Relaxed structures: P4/mbm Mo3B2(100) on Fm-3m Al(100)

2 cells of Mo3B2(100) on 5 of Al(100), with [001] along [01-3]; the film is strained by +4.6% and +0.1% in the plane and −1.3% along its normal. The learned potential PET-MAD placed the film on the substrate, for up to three pairs of terminations. DFT then relaxed up to 6 Å on each side of the interface, with the rest of the substrate held and the rest of the film rigid, and the same atoms of each slab alone.

The interface (30 Al, 16 B and 24 Mo atoms), relaxed in r2SCAN+rVV10:
70
Lattice="2.8127 5.6254 0 -5.6254 2.8127 0 0 0 35.84" pbc="T T F"
Al -1.409 1.403 6.628
Al -4.221 4.216 6.628
Al -1.409 4.216 6.628
Al 1.404 4.216 6.628
Al -1.409 7.028 6.628
Al -2.815 2.811 8.658
Al -0.002 2.811 8.658
Al -2.815 5.624 8.658
Al -0.003 5.624 8.658
Al 2.81 5.624 8.658
Al -1.407 1.406 10.672
Al -4.219 4.219 10.672
Al -1.407 4.219 10.672
Al 1.406 4.219 10.672
Al -1.407 7.031 10.672
Al -2.774 2.784 12.598
Al 0.044 2.852 12.729
Al -2.784 5.686 12.68
Al -0.012 5.599 12.755
Al 2.737 5.626 12.772
Al -4.055 4.128 14.416
Al -1.545 1.605 14.637
Al -1.365 4.328 14.787
Al -1.431 7.042 14.777
Al 0.435 2.737 16.127
Al 2.002 5.248 16.086
Al -3.976 3.119 16.977
Al -2.577 5.781 16.985
Al -0.015 6.377 17.476
Al -1.451 3.507 17.615
Mo -0.373 1.232 18.323
Mo 1.03 4.074 18.299
B -2.454 2.259 19.119
B -1.031 5.11 19.087
Mo -3.373 4.501 19.339
Mo -1.972 7.323 19.33
Mo -0.572 3.105 20.316
Mo 0.832 5.915 20.305
B 0.341 0.89 20.583
B 1.75 3.699 20.573
Mo -3.13 2.621 21.302
Mo -1.718 5.437 21.293
B -0.929 1.525 21.993
B 0.477 4.337 21.992
Mo -4.257 4.948 22.295
Mo -2.856 7.76 22.295
Mo -1.452 3.545 23.248
Mo -0.046 6.356 23.247
B -3.744 2.932 23.582
B -2.337 5.744 23.579
Mo -0.301 1.211 24.267
Mo 1.105 4.024 24.267
B -2.48 2.299 24.938
B -1.073 5.112 24.938
Mo -3.418 4.526 25.26
Mo -2.011 7.339 25.26
Mo -0.516 3.077 26.182
Mo 0.891 5.89 26.182
B 0.343 0.886 26.634
B 1.75 3.699 26.634
Mo -3.1 2.606 27.169
Mo -1.694 5.418 27.169
B -0.92 1.518 27.935
B 0.486 4.331 27.935
Mo -4.237 4.937 28.312
Mo -2.83 7.75 28.312
Mo -1.554 3.588 28.985
Mo -0.148 6.401 28.985
B -3.683 2.901 29.296
B -2.276 5.713 29.296

The strained slab of P4/mbm Mo3B2(100) alone (16 B and 24 Mo atoms), relaxed in r2SCAN+rVV10:
40
Lattice="2.8127 5.6254 0 -5.6254 2.8127 0 0 0 24" pbc="T T F"
Mo -0.35 1.255 6.543
Mo 1.056 4.067 6.543
B -2.373 2.266 7.253
B -0.967 5.078 7.253
Mo -3.407 4.541 7.554
Mo -2.001 7.353 7.554
Mo -0.529 3.102 8.377
Mo 0.877 5.915 8.377
B 0.371 0.894 8.726
B 1.777 3.707 8.726
Mo -3.079 2.619 9.409
Mo -1.673 5.432 9.409
B -0.901 1.53 10.121
B 0.505 4.343 10.121
Mo -4.256 4.966 10.435
Mo -2.85 7.778 10.435
Mo -1.433 3.553 11.362
Mo -0.026 6.366 11.362
B -3.723 2.94 11.711
B -2.316 5.753 11.711
Mo -0.28 1.22 12.394
Mo 1.126 4.032 12.394
B -2.458 2.308 13.066
B -1.052 5.121 13.066
Mo -3.396 4.534 13.387
Mo -1.99 7.347 13.387
Mo -0.494 3.086 14.309
Mo 0.912 5.898 14.309
B 0.365 0.895 14.761
B 1.771 3.708 14.761
Mo -3.078 2.614 15.296
Mo -1.672 5.427 15.296
B -0.899 1.527 16.063
B 0.507 4.34 16.063
Mo -4.215 4.946 16.44
Mo -2.809 7.758 16.44
Mo -1.533 3.596 17.113
Mo -0.126 6.409 17.113
B -3.661 2.909 17.423
B -2.255 5.722 17.423

The interface (30 Al, 16 B and 24 Mo atoms), relaxed in r2SCAN+rVV10:
70
Lattice="2.8127 5.6254 0 -5.6254 2.8127 0 0 0 35.84" pbc="T T F"
Al -1.409 1.403 6.72
Al -4.221 4.216 6.72
Al -1.409 4.216 6.72
Al 1.404 4.216 6.72
Al -1.409 7.028 6.72
Al -2.815 2.811 8.75
Al -0.002 2.811 8.75
Al -2.815 5.624 8.75
Al -0.003 5.624 8.75
Al 2.81 5.624 8.75
Al -1.407 1.406 10.764
Al -4.219 4.219 10.764
Al -1.407 4.219 10.764
Al 1.406 4.219 10.764
Al -1.407 7.031 10.764
Al 0.001 2.822 12.722
Al -0.016 0.031 12.751
Al -2.803 2.798 12.778
Al -2.797 5.611 12.781
Al -0.017 5.634 12.78
Al -1.317 1.486 14.746
Al 1.346 4.205 14.671
Al -4.11 4.161 14.771
Al -1.524 7.086 14.768
Al -1.411 4.241 14.855
Al -0.054 6.025 16.582
Al 0.413 2.586 16.745
Al 2.414 5.31 16.787
Al -3.543 2.864 17.599
Al -2.369 5.533 17.667
Mo -1.358 1.596 18.544
Mo 0.085 4.429 18.602
B -0.699 6.56 18.929
B -2.056 3.738 18.966
Mo -4.247 4.811 19.356
Mo -2.794 7.626 19.354
B -0.834 3.106 20.171
B 0.574 5.938 20.177
Mo -3.176 2.529 20.579
Mo -1.768 5.338 20.589
Mo -0.304 1.093 21.357
Mo 1.111 3.902 21.368
B -3.668 4.533 21.755
B -2.264 7.347 21.757
Mo -1.453 3.425 22.45
Mo -0.044 6.239 22.451
B 0.712 2.342 23.071
B 2.117 5.157 23.07
Mo -4.009 2.945 23.493
Mo -2.602 5.757 23.499
Mo -1.193 1.538 24.379
Mo 0.213 4.351 24.379
B -2.082 3.741 24.724
B -0.676 6.554 24.724
Mo -4.285 4.841 25.367
Mo -2.879 7.654 25.367
B -0.843 3.122 26.078
B 0.563 5.935 26.078
Mo -3.1 2.492 26.442
Mo -1.693 5.305 26.442
Mo -0.384 1.138 27.328
Mo 1.022 3.95 27.328
B -3.62 4.51 27.587
B -2.214 7.323 27.587
Mo -1.463 3.428 28.403
Mo -0.056 6.241 28.403
B 0.885 2.259 28.861
B 2.291 5.072 28.861
Mo -4.077 2.982 29.156
Mo -2.671 5.794 29.156

The strained slab of P4/mbm Mo3B2(100) alone (16 B and 24 Mo atoms), relaxed in r2SCAN+rVV10:
40
Lattice="2.8127 5.6254 0 -5.6254 2.8127 0 0 0 24" pbc="T T F"
Mo -1.246 1.577 6.777
Mo 0.161 4.389 6.777
B -1.948 3.685 7.072
B -0.542 6.498 7.072
Mo -4.255 4.838 7.5
Mo -2.848 7.651 7.5
B -0.802 3.112 8.333
B 0.604 5.925 8.333
Mo -3.238 2.572 8.62
Mo -1.831 5.385 8.62
Mo -0.299 1.103 9.468
Mo 1.107 3.916 9.468
B -3.659 4.541 9.852
B -2.253 7.354 9.852
Mo -1.467 3.445 10.532
Mo -0.061 6.257 10.532
B 0.708 2.357 11.182
B 2.114 5.17 11.182
Mo -4.003 2.955 11.579
Mo -2.597 5.768 11.579
Mo -1.198 1.552 12.463
Mo 0.209 4.365 12.463
B -2.087 3.755 12.807
B -0.68 6.568 12.807
Mo -4.29 4.855 13.45
Mo -2.883 7.668 13.45
B -0.848 3.136 14.161
B 0.558 5.949 14.161
Mo -3.104 2.506 14.525
Mo -1.698 5.319 14.525
Mo -0.389 1.152 15.411
Mo 1.018 3.964 15.411
B -3.625 4.524 15.67
B -2.219 7.337 15.67
Mo -1.467 3.442 16.486
Mo -0.061 6.255 16.486
B 0.88 2.273 16.944
B 2.286 5.086 16.944
Mo -4.082 2.996 17.239
Mo -2.675 5.808 17.239

The interface (30 Al, 16 B and 24 Mo atoms), relaxed in r2SCAN+rVV10:
70
Lattice="2.8127 5.6254 0 -5.6254 2.8127 0 0 0 35.84" pbc="T T F"
Al -1.409 1.403 6.642
Al -4.221 4.216 6.642
Al -1.409 4.216 6.642
Al 1.404 4.216 6.642
Al -1.409 7.028 6.642
Al -2.815 2.811 8.671
Al -0.002 2.811 8.671
Al -2.815 5.624 8.671
Al -0.003 5.624 8.671
Al 2.81 5.624 8.671
Al -1.407 1.406 10.685
Al -4.219 4.219 10.685
Al -1.407 4.219 10.685
Al 1.406 4.219 10.685
Al -1.407 7.031 10.685
Al -0.007 0.019 12.677
Al -2.774 2.772 12.712
Al -0.029 2.821 12.682
Al -2.8 5.642 12.677
Al -0.027 5.613 12.687
Al -4.189 4.222 14.517
Al 1.404 4.249 14.586
Al -1.381 7.028 14.739
Al -1.465 1.336 14.778
Al -1.463 4.232 14.787
Al 0.124 2.73 16.433
Al -4.653 3.061 16.804
Al -2.97 6.098 16.768
Al -0.257 6.364 17.327
Al -1.971 3.687 17.509
B -4.112 4.767 18.228
B -2.781 7.591 18.369
Mo -0.786 1.359 18.611
Mo 0.616 4.152 18.631
Mo -3.595 2.734 19.39
Mo -2.174 5.571 19.401
B -1.297 3.362 19.778
B 0.098 6.18 19.764
Mo 0.898 2.258 20.449
Mo 2.292 5.085 20.488
B -2.556 3.986 21.092
B -1.141 6.797 21.103
Mo -1.679 1.796 21.473
Mo -0.28 4.605 21.477
Mo -4.461 3.184 22.401
Mo -3.06 5.996 22.401
B 0.253 2.584 22.737
B 1.656 5.399 22.745
Mo -1.929 3.676 23.421
Mo -0.523 6.489 23.421
B -4.116 4.768 24.099
B -2.709 7.581 24.099
Mo -0.791 1.348 24.426
Mo 0.616 4.161 24.426
Mo -3.585 2.745 25.368
Mo -2.179 5.557 25.368
B -1.304 3.361 25.666
B 0.102 6.174 25.666
Mo 0.868 2.276 26.376
Mo 2.274 5.089 26.376
B -2.636 4.027 27.109
B -1.23 6.839 27.109
Mo -1.725 1.812 27.421
Mo -0.318 4.625 27.421
Mo -4.548 3.23 28.237
Mo -3.142 6.043 28.237
B 0.144 2.632 28.565
B 1.551 5.445 28.565
Mo -1.829 3.62 29.23
Mo -0.422 6.432 29.23

The strained slab of P4/mbm Mo3B2(100) alone (16 B and 24 Mo atoms), relaxed in r2SCAN+rVV10:
40
Lattice="2.8127 5.6254 0 -5.6254 2.8127 0 0 0 24" pbc="T T F"
B -4.149 4.791 6.547
B -2.743 7.604 6.547
Mo -0.662 1.29 6.894
Mo 0.744 4.103 6.894
Mo -3.621 2.769 7.572
Mo -2.214 5.582 7.572
B -1.31 3.371 7.889
B 0.097 6.184 7.889
Mo 0.878 2.278 8.694
Mo 2.284 5.09 8.694
B -2.54 3.986 9.239
B -1.133 6.799 9.239
Mo -1.69 1.804 9.683
Mo -0.284 4.617 9.683
Mo -4.412 3.164 10.606
Mo -3.006 5.977 10.606
B 0.253 2.59 10.93
B 1.66 5.403 10.93
Mo -1.925 3.68 11.614
Mo -0.519 6.493 11.614
B -4.112 4.772 12.292
B -2.706 7.584 12.292
Mo -0.787 1.352 12.619
Mo 0.62 4.165 12.619
Mo -3.582 2.748 13.562
Mo -2.175 5.561 13.562
B -1.301 3.365 13.86
B 0.106 6.177 13.86
Mo 0.872 2.28 14.569
Mo 2.278 5.093 14.569
B -2.632 4.03 15.302
B -1.226 6.843 15.302
Mo -1.721 1.816 15.614
Mo -0.314 4.628 15.614
Mo -4.544 3.234 16.43
Mo -3.138 6.047 16.43
B 0.148 2.636 16.758
B 1.555 5.449 16.758
Mo -1.825 3.623 17.423
Mo -0.419 6.436 17.423
